Relaxed structures from a DFT study of these cases:
- the (11-21) surface of NbSi2 (P6422)
- the (10-12) surface of NbSi2 (P6422)
- the (10-10) surface of NbSi2 (P6422)
- the (0001) surface of NbSi2 (P6422)
- the (10-11) surface of NbSi2 (P6422)
- the (11-20) surface of NbSi2 (P6422)

They can include metastable forms and reference structures, such as a clean host or a free molecule. Learned potentials proposed many of the starting structures, and made any amorphous part.

A slab (19 Nb and 38 Si atoms), relaxed in rev-vdW-DF2 with the first 9 atoms held:
57
Lattice="8.1726 0 0 -4.2466 7.1679 0 0 0 27" pbc="T T F"
Si 7.398 0.313 12.355
Nb 4.567 5.127 12.403
Si 5.983 2.772 12.452
Nb 1.714 1.015 12.78
Si 0.268 3.456 12.78
Si -1.087 5.742 12.78
Si 2.048 5.283 13.108
Nb 4.91 0.488 13.157
Si 3.525 2.861 13.205
Si 6.975 1.155 6.143
Nb 5.65 3.379 6.123
Si 4.624 5.718 6.113
Si 2.148 0.555 6.36
Nb 0.695 2.82 6.48
Si -0.734 5.159 6.483
Si 1.733 6.671 7.846
Si 4.515 1.945 7.857
Nb 3.19 4.323 7.917
Nb 0.28 0.174 8.253
Si -1.165 2.646 8.268
Si -2.473 4.893 8.294
Si 2.114 2.038 8.628
Si 0.661 4.462 8.55
Nb -0.743 6.82 8.636
Nb 5.989 1.13 10.149
Si 4.557 3.471 10.076
Si 3.143 5.928 10.185
Si 0.339 1.733 10.52
Nb -1.104 4.183 10.541
Si -2.56 6.626 10.517
Si 3.471 1.283 10.856
Nb 2.075 3.654 10.898
Si 0.699 6.032 10.929
Si -2.198 4.315 14.631
Nb -0.774 1.967 14.663
Si -3.612 6.771 14.704
Si 3.092 0.291 15.043
Si 1.745 2.566 15.04
Nb 0.29 5.008 15.019
Si 4.891 2.122 15.375
Nb 3.485 4.489 15.411
Si 2.12 6.869 15.484
Si 0.625 1.156 16.932
Nb -2.197 5.959 16.925
Si -0.803 3.595 17.01
Nb 3.141 1.868 17.307
Si 1.667 4.323 17.291
Si 0.324 6.55 17.266
Nb 6.277 1.31 17.643
Si 4.917 3.716 17.714
Si 3.479 6.174 17.702
Nb 0.62 2.777 19.08
Si -0.745 5.154 19.078
Si 1.91 0.414 19.201
Si 4.365 0.722 19.446
Si 2.991 3.636 19.417
Nb 1.676 5.866 19.436

A slab (17 Nb and 34 Si atoms), relaxed in rev-vdW-DF2 with the first 9 atoms held:
51
Lattice="8.1726 0 0 -4.2466 7.1679 0 0 0 26" pbc="T T F"
Si 7.398 0.313 12.027
Si 5.983 2.772 12.124
Nb 4.567 5.127 12.075
Nb 1.714 1.015 12.452
Si 0.268 3.456 12.452
Si -1.087 5.742 12.452
Nb 4.91 0.488 12.829
Si 2.048 5.283 12.78
Si 3.525 2.861 12.878
Si 2.532 0.907 6.259
Nb 0.81 2.804 6.255
Si -0.762 4.846 6.285
Si 4.534 2.005 7.612
Nb 3.112 4.227 7.645
Si 1.808 6.577 7.564
Si -1.146 2.599 7.832
Nb 0.313 0.243 7.936
Si -2.605 5.031 7.87
Si 0.675 4.46 8.276
Nb -0.704 6.797 8.318
Si 2.126 2.029 8.477
Nb 5.995 1.125 9.782
Si 4.57 3.48 9.762
Si 3.143 5.934 9.848
Si 0.322 1.747 10.195
Nb -1.122 4.174 10.166
Si -2.565 6.612 10.164
Si 3.49 1.276 10.546
Nb 2.1 3.648 10.607
Si 0.697 6.023 10.621
Nb -0.78 1.941 14.297
Si -2.189 4.313 14.283
Si -3.615 6.75 14.358
Si 3.107 0.289 14.74
Si 1.741 2.588 14.71
Nb 0.306 5.02 14.738
Si 4.886 2.125 15.056
Nb 3.487 4.481 15.122
Si 2.106 6.862 15.142
Si 0.627 1.141 16.427
Si -0.808 3.581 16.629
Nb -2.196 5.914 16.586
Nb 3.064 1.873 16.968
Si 0.266 6.733 17.034
Si 1.698 4.284 17.072
Nb 6.398 1.332 17.26
Si 4.963 3.605 17.34
Si 3.417 6.185 17.292
Si 1.416 0.246 18.645
Nb 0.579 2.668 18.649
Si -0.457 5.027 18.619

A slab (18 Nb and 36 Si atoms), relaxed in rev-vdW-DF2 with the first 12 atoms held:
54
Lattice="8.1726 0 0 -4.2466 7.1679 0 0 0 26" pbc="T T F"
Si 0.329 1.739 10.945
Nb -1.117 4.18 10.945
Si -2.563 6.621 10.945
Si 3.464 1.28 11.273
Nb 2.079 3.652 11.322
Si 0.694 6.025 11.371
Si 7.398 0.313 12.78
Nb 4.567 5.127 12.829
Si 5.983 2.772 12.878
Nb 1.714 1.015 13.205
Si 0.268 3.456 13.205
Si -1.087 5.742 13.205
Si 3.119 2.676 6.036
Nb 4.586 0.32 6.194
Si 1.792 5.211 6.183
Si 7.055 1.054 6.422
Si 4.33 5.567 6.372
Nb 5.61 3.265 6.493
Si 2.119 0.439 6.734
Si -0.696 5.149 6.745
Nb 0.697 2.854 6.89
Si 1.753 6.656 8.262
Si 4.54 1.944 8.387
Nb 3.142 4.292 8.354
Nb 0.343 0.174 8.601
Si -2.487 4.899 8.612
Si -1.168 2.611 8.691
Si 0.598 4.459 8.98
Si 2.101 2.027 9.101
Nb -0.751 6.822 9.057
Si 4.571 3.496 10.538
Nb 5.979 1.125 10.586
Si 3.16 5.942 10.6
Nb 4.911 0.492 13.565
Si 3.508 2.866 13.613
Si 2.04 5.278 13.551
Si -2.191 4.327 15.05
Nb -0.779 1.963 15.094
Si -3.602 6.813 15.171
Si 3.114 0.306 15.46
Si 1.741 2.563 15.539
Nb 0.28 4.978 15.55
Si 4.884 2.148 15.764
Nb 3.496 4.501 15.797
Si 2.089 6.856 15.888
Nb -2.241 5.956 17.261
Si 0.662 1.112 17.406
Si -0.806 3.548 17.417
Nb 3.21 1.843 17.658
Si 0.21 6.681 17.729
Si 1.807 4.073 17.779
Nb 6.286 1.327 17.957
Si 3.338 6.128 17.967
Si 4.925 3.746 18.115
